Relaxed surfaces of BaGeO3 (P63/mmc)

Miller indices refer to the conventional cell with roughly a = 5.7 Å, c = 9.3 Å. A slab's termination, or an adsorbate's site, needn't be the most stable one. Unless it was free, the lattice is the bulk crystal's, which may come from another functional.

A (10-12) slab (16 Ba, 16 Ge and 48 O atoms), relaxed in r2SCAN with the first 30 atoms held:
80
Lattice="5.6455 0 0 0 13.4707 0 0 0 29.2512" pbc="T T F"
Ba 0 10.332 12.384
O 2.823 10.195 12.513
Ge 2.823 8.273 12.58
Ba 0 6.373 12.944
O 2.823 6.373 12.944
O 0 13.108 12.944
Ba 2.823 13.108 12.944
Ge 2.823 4.473 13.308
O 2.823 2.55 13.375
Ba 0 2.414 13.505
O 1.575 8.626 14
O 4.071 8.626 14
Ge 2.823 10.025 14.429
O 1.411 4.598 14.626
O 4.234 4.598 14.626
O 1.411 11.334 14.626
O 4.234 11.334 14.626
Ge 0 12.642 14.822
O 1.248 0.571 15.251
O 4.397 0.571 15.251
Ba 2.823 6.783 15.747
Ge 0 4.724 15.943
O 0 6.646 15.876
O 0 2.824 16.307
Ba 2.823 2.824 16.307
Ba 0 9.559 16.307
O 2.823 9.559 16.307
Ge 0 0.924 16.671
O 0 12.472 16.738
Ba 2.823 12.335 16.867
O 0.687 5.056 7.534
O 3.989 7.104 7.671
Ba 2.986 9.523 7.841
O 4.389 11.698 7.754
Ge 5.563 6.493 7.976
O 0.941 7.926 8.447
Ba 2.893 0.361 8.665
O 1.595 11.543 8.76
O 0.052 0.898 9.016
Ge 5.548 11.425 8.983
Ba 0.057 3.458 9.501
O 2.835 3.062 9.621
O 5.101 9.767 9.641
Ba 2.741 5.922 9.949
O 5.437 6.27 9.866
Ge 0.004 8.106 10.107
O 5.051 12.265 10.518
Ge 5.611 0.481 10.739
O 1.391 8.097 11.24
O 1.498 1.232 11.265
O 4.184 1.377 11.303
O 4.174 7.988 11.271
Ge 2.848 2.758 11.383
O 1.553 4.122 11.853
O 4.069 4.16 11.871
O 1.246 5.037 17.38
O 4.376 5.075 17.399
Ge 0.025 6.439 17.868
O 1.361 7.819 17.949
O 4.214 1.1 18.012
O 1.351 1.208 17.98
O 4.32 7.965 17.987
Ge 2.789 8.716 18.512
O 2.228 10.402 18.733
Ge 2.827 1.09 19.144
Ba 5.564 3.275 19.302
O 2.614 2.926 19.385
O 0.013 6.135 19.63
O 2.279 12.9 19.61
Ba 2.879 5.739 19.75
O 2.874 8.299 20.235
Ge 2.725 11.242 20.268
O 4.418 11.124 20.491
Ba 0.071 8.836 20.587
O 3.764 1.271 20.804
Ge 2.74 2.704 21.275
Ba 0.163 13.144 21.41
O 1.567 10.97 21.498
O 1.166 2.093 21.58
O 3.509 4.141 21.717

A (10-12) slab (16 Ba, 16 Ge and 48 O atoms), relaxed in r2SCAN with the first 30 atoms held:
80
Lattice="5.6455 0 0 0 13.4707 0 0 0 29.4476" pbc="T T F"
Ba 2.823 6.783 12.58
O 0 6.646 12.71
Ge 0 4.724 12.777
O 0 2.824 13.141
Ba 2.823 2.824 13.141
Ba 0 9.559 13.141
O 2.823 9.559 13.141
Ge 0 0.924 13.505
O 0 12.472 13.571
Ba 2.823 12.335 13.701
O 1.248 5.077 14.197
O 4.397 5.077 14.197
Ge 0 6.476 14.626
O 1.411 1.049 14.822
O 4.234 1.049 14.822
O 1.411 7.785 14.822
O 4.234 7.785 14.822
Ge 2.823 9.093 15.018
O 1.575 10.493 15.447
O 4.071 10.493 15.447
Ba 0 3.234 15.943
Ge 2.823 1.175 16.139
O 2.823 3.097 16.073
O 0 6.01 16.503
Ba 2.823 6.01 16.503
Ba 0 12.746 16.503
O 2.823 12.746 16.503
O 2.823 8.923 16.934
Ge 2.823 10.846 16.867
Ba 0 8.787 17.064
Ge 0 0.373 7.757
O 1.49 1.432 8.079
O 4.155 1.432 8.079
Ge 2.823 2.658 8.476
O 1.587 4.064 8.765
O 4.058 4.064 8.765
Ba 0 10.418 9.176
Ge 2.823 8.136 9.329
O 2.823 10.623 9.335
Ba 0 6.123 9.657
O 0 13.007 9.758
O 2.823 6.305 9.924
Ba 2.823 13.234 9.964
Ge 2.823 4.487 10.152
Ba 0 2.405 10.347
O 2.823 2.519 10.325
O 1.562 8.694 10.611
O 4.083 8.694 10.611
Ge 2.823 10.114 11.112
O 1.376 4.594 11.443
O 4.27 4.594 11.443
O 1.374 11.307 11.479
O 4.272 11.307 11.479
Ge 0 12.629 11.66
O 1.247 0.567 12.07
O 4.398 0.567 12.07
O 1.566 1.511 17.529
O 4.079 1.511 17.529
Ge 2.823 2.954 18.032
O 1.407 4.223 18.071
O 4.238 4.223 18.071
O 1.435 11.024 18.134
O 4.21 11.024 18.134
Ge 0 5.407 18.519
O 1.217 6.808 18.913
O 4.428 6.808 18.913
O 0 13.027 19.275
Ba 2.823 13.152 19.408
Ge 0 11.194 19.576
Ba 0 2.241 19.661
O 0 9.273 19.682
O 2.823 2.564 19.79
Ge 0 7.531 20.209
O 0 4.811 20.256
Ba 2.823 9.348 20.539
Ba 2.823 5.292 20.649
O 1.339 11.385 20.775
O 4.307 11.385 20.775
O 1.288 7.41 21.432
O 4.358 7.41 21.432

A (10-12) slab (16 Ba, 16 Ge and 48 O atoms), relaxed in r2SCAN with the first 30 atoms held:
80
Lattice="5.6455 0 0 0 13.4707 0 0 0 29.4476" pbc="T T F"
Ba 2.823 6.783 12.58
O 0 6.646 12.71
Ge 0 4.724 12.777
O 0 2.824 13.141
Ba 2.823 2.824 13.141
Ba 0 9.559 13.141
O 2.823 9.559 13.141
Ge 0 0.924 13.505
O 0 12.472 13.571
Ba 2.823 12.335 13.701
O 1.248 5.077 14.197
O 4.397 5.077 14.197
Ge 0 6.476 14.626
O 1.411 1.049 14.822
O 4.234 1.049 14.822
O 1.411 7.785 14.822
O 4.234 7.785 14.822
Ge 2.823 9.093 15.018
O 1.575 10.493 15.447
O 4.071 10.493 15.447
Ba 0 3.234 15.943
Ge 2.823 1.175 16.139
O 2.823 3.097 16.073
O 0 6.01 16.503
Ba 2.823 6.01 16.503
Ba 0 12.746 16.503
O 2.823 12.746 16.503
O 2.823 8.923 16.934
Ge 2.823 10.846 16.867
Ba 0 8.787 17.064
Ge 0 0.371 7.757
O 1.491 1.431 8.078
O 4.155 1.431 8.078
Ge 2.823 2.658 8.474
O 1.586 4.063 8.765
O 4.059 4.063 8.765
Ba 0 10.418 9.177
Ge 2.823 8.138 9.332
O 2.823 10.618 9.336
Ba 0 6.124 9.659
O 0 13.007 9.757
O 2.823 6.305 9.922
Ba 2.823 13.235 9.965
Ge 2.823 4.487 10.15
Ba 0 2.405 10.347
O 2.823 2.518 10.324
O 1.562 8.692 10.612
O 4.084 8.692 10.612
Ge 2.823 10.113 11.116
O 1.376 4.594 11.442
O 4.269 4.594 11.442
O 1.374 11.307 11.477
O 4.272 11.307 11.477
Ge 0 12.629 11.66
O 1.247 0.567 12.069
O 4.398 0.567 12.069
O 1.567 1.51 17.53
O 4.078 1.51 17.53
Ge 2.823 2.953 18.031
O 1.406 4.221 18.074
O 4.24 4.221 18.074
O 1.438 11.021 18.134
O 4.207 11.021 18.134
Ge 0 5.406 18.522
O 1.215 6.81 18.911
O 4.43 6.81 18.911
O 0 13.031 19.26
Ba 2.823 13.152 19.418
Ge 0 11.202 19.584
Ba 0 2.237 19.659
O 0 9.27 19.68
O 2.823 2.561 19.79
Ge 0 7.527 20.228
O 0 4.813 20.259
Ba 2.823 9.329 20.396
Ba 2.823 5.289 20.665
O 1.34 11.392 20.773
O 4.305 11.392 20.773
O 1.312 7.398 21.414
O 4.333 7.398 21.414

A (11-20) slab (16 Ba, 16 Ge and 48 O atoms), relaxed in r2SCAN with the first 32 atoms held:
80
Lattice="9.2654 0 0 0 9.7782 0 0 0 27.0909" pbc="T T F"
Ba 0 0 12.134
Ba 4.633 0 12.134
O 2.316 1.818 12.134
Ge 1.043 3.259 12.134
Ge 3.59 3.259 12.134
Ba 6.949 3.259 12.134
O 0 4.889 12.134
O 4.633 4.889 12.134
Ba 2.316 6.519 12.134
Ge 5.675 6.519 12.134
Ge 8.223 6.519 12.134
O 6.949 7.96 12.134
O 2.316 3.98 13.382
O 6.949 5.798 13.382
O 0 2.445 13.545
O 4.633 2.445 13.545
O 0 7.334 13.545
O 4.633 7.334 13.545
O 6.949 0.909 13.709
O 2.316 8.869 13.709
O 0 0 14.957
O 4.633 0 14.957
Ba 2.316 1.63 14.957
Ge 5.675 1.63 14.957
Ge 8.223 1.63 14.957
O 6.949 3.071 14.957
Ba 0 4.889 14.957
Ba 4.633 4.889 14.957
O 2.316 6.707 14.957
Ge 1.043 8.149 14.957
Ge 3.59 8.149 14.957
Ba 6.949 8.149 14.957
O 6.947 0.653 7.575
O 2.315 9.126 7.575
O 0.002 2.615 7.973
O 4.628 2.616 7.973
O 4.635 7.163 7.973
O 9.261 7.163 7.973
Ge 5.616 1.389 8.578
Ge 8.28 1.388 8.577
Ge 0.983 8.39 8.578
Ge 3.647 8.39 8.577
O 4.631 0 9.213
O 9.264 0 9.213
Ba 2.315 1.837 9.264
Ba 6.948 7.942 9.264
Ba 0 4.89 9.407
Ba 4.632 4.889 9.407
O 6.948 1.703 9.79
O 2.315 8.075 9.79
O 0.06 2.514 10.83
O 4.573 2.514 10.83
O 2.316 4.089 10.799
O 6.949 5.689 10.799
O 4.692 7.264 10.83
O 9.206 7.264 10.83
O 6.949 0.8 16.292
O 4.692 2.375 16.261
O 9.206 2.375 16.261
O 0.06 7.403 16.261
O 4.573 7.403 16.261
O 2.316 8.978 16.292
O 2.315 3.186 17.301
O 6.948 6.593 17.301
Ba 0 0.001 17.684
Ba 4.632 -0.001 17.684
Ba 6.948 3.053 17.827
Ba 2.315 6.726 17.827
O 4.631 4.889 17.878
O 9.264 4.889 17.878
Ge 0.983 3.501 18.513
Ge 3.647 3.501 18.514
Ge 5.616 6.278 18.513
Ge 8.28 6.277 18.514
O 4.635 2.274 19.118
O 9.261 2.274 19.118
O 0.002 7.504 19.118
O 4.628 7.505 19.118
O 2.315 4.237 19.516
O 6.947 5.542 19.516

A (10-11) slab (12 Ba, 12 Ge and 36 O atoms), relaxed in r2SCAN with the first 24 atoms held:
60
Lattice="5.6455 0 0 2.8227 10.4762 0 0 0 28.7721" pbc="T T F"
Ba 2.823 1.816 12.224
O 5.645 1.816 12.224
O 4.234 7.054 12.224
O 7.057 7.054 12.224
Ba 2.823 9.483 12.584
O 5.645 9.395 12.751
Ge 5.645 7.596 13.431
O 1.248 3.44 14.109
O 4.397 3.44 14.109
Ge 5.645 1.977 14.152
O 1.411 0.675 14.386
O 4.234 0.675 14.386
Ba 2.823 5.913 14.386
O 5.645 5.913 14.386
Ge 5.645 9.848 14.62
O 4.397 8.386 14.663
O 6.894 8.386 14.663
Ge 5.645 4.23 15.341
O 5.645 2.431 16.021
Ba 2.823 2.343 16.188
O 1.411 4.772 16.548
O 4.234 4.772 16.548
Ba 2.823 10.01 16.548
O 5.645 10.01 16.548
Ba 2.885 1.286 7.741
O 5.611 2.05 7.8
Ba 5.686 4.649 7.795
O 7.049 9.181 7.847
O 2.779 4.002 7.855
O 4.339 9.823 8.565
Ge 2.702 9.475 8.895
Ge 5.592 1.982 9.564
Ge 2.856 4.334 9.595
O 7.154 5.714 9.704
O 4.072 5.813 9.674
Ba 5.623 8.006 9.926
O 4.949 0.371 9.98
O 1.501 2.7 9.993
O 4.239 3.053 9.99
O 2.772 8.207 10.215
Ge 2.802 6.494 10.99
O 2.818 4.687 11.525
Ba 5.654 4.522 11.871
Ba 5.646 7.324 16.897
O 2.831 7.283 17.063
Ge 2.824 5.256 17.746
O 2.768 3.575 18.597
O 2.389 0.776 18.906
O 4.031 6.117 18.945
Ge 2.805 7.536 18.859
O 7.227 6.172 18.97
O 7.126 8.926 18.962
Ba 5.664 4.092 19.232
O 4.036 8.842 19.263
Ge 5.627 9.645 19.626
Ge 2.781 2.255 19.884
O 4.413 2.153 20.369
O 1.453 2.534 20.914
Ba 0.133 0.324 21.29
O 5.78 9.93 21.301

A (11-21) slab (16 Ba, 16 Ge and 48 O atoms), relaxed in r2SCAN with the first 32 atoms held:
80
Lattice="9.7782 0 0 4.8891 9.6858 0 0 0 27.6387" pbc="T T F"
Ba 3.259 0.571 11.794
O 7.96 0.571 11.794
O 3.98 5.366 11.95
Ge 6.519 1.789 12.165
O 4.889 2.786 12.469
Ba 9.778 2.786 12.469
O 7.334 7.629 12.469
O 12.223 7.629 12.469
Ge 3.259 3.784 12.773
O 5.798 0.207 12.988
Ba 6.519 5.002 13.144
O 11.596 5.002 13.144
O 0.909 0.112 13.3
Ge 3.259 6.22 13.515
O 2.445 2.375 13.819
O 7.334 2.375 13.819
O 4.889 7.218 13.819
Ba 9.778 7.218 13.819
Ge 6.519 8.215 14.123
O 3.98 4.638 14.338
O 7.96 9.434 14.494
Ba 13.038 9.434 14.494
O 8.869 4.543 14.651
Ge 1.63 0.966 14.866
Ba 4.889 1.964 15.169
O 9.778 1.964 15.169
O 7.334 6.807 15.169
O 12.223 6.807 15.169
Ge 8.149 2.961 15.473
O 5.798 9.07 15.688
O 6.707 4.179 15.845
Ba 11.408 4.179 15.845
O 7.441 9.359 6.96
O 10.454 2.006 7.406
Ge 1.367 0.371 7.944
Ba 9.382 8.427 8.055
O 7.181 3.966 8.527
O 2.628 4.147 8.493
O 9.401 6.03 8.614
O 4.878 9.301 8.644
Ge 1.49 2.905 8.717
Ba 7.93 1.353 8.99
O 2.193 1.347 9.315
Ge 8.524 4.697 9.262
O 9.809 3.447 9.701
Ba 4.856 3.454 9.791
O 7.35 8.119 9.765
O 12.088 8.365 9.843
Ba 11.538 5.788 10.368
O 5.679 0.843 10.539
Ge 8.188 7.21 10.922
Ba 4.795 8.22 10.943
O 8.269 5.455 10.964
O 7.216 3.078 11.191
O 9.795 7.849 11.225
O 2.512 3.156 11.281
Ge 11.421 9.01 11.361
Ge 8.115 5.387 16.3
O 2.385 1.666 16.441
O 7.404 1.656 16.442
Ba 4.893 6.213 16.378
O 9.759 6.562 16.483
O 11.845 8.793 16.904
O 8.924 3.856 17.069
Ge 11.143 7.201 17.348
Ba 7.882 8.416 17.51
O 4.011 3.496 17.563
O 7.25 5.988 17.741
O 4.753 0.99 17.8
O 12.284 5.958 17.891
Ba 9.568 1.367 18.013
Ge 3.075 1.913 18.104
Ge 6.198 0.06 18.294
Ba 6.552 3.59 18.653
O 10.402 8.108 18.756
Ge 3.198 4.576 18.858
O 2.24 0.667 18.959
O 1.999 3.291 18.965
O 7.264 0.954 19.264
O 4.521 5.069 19.758
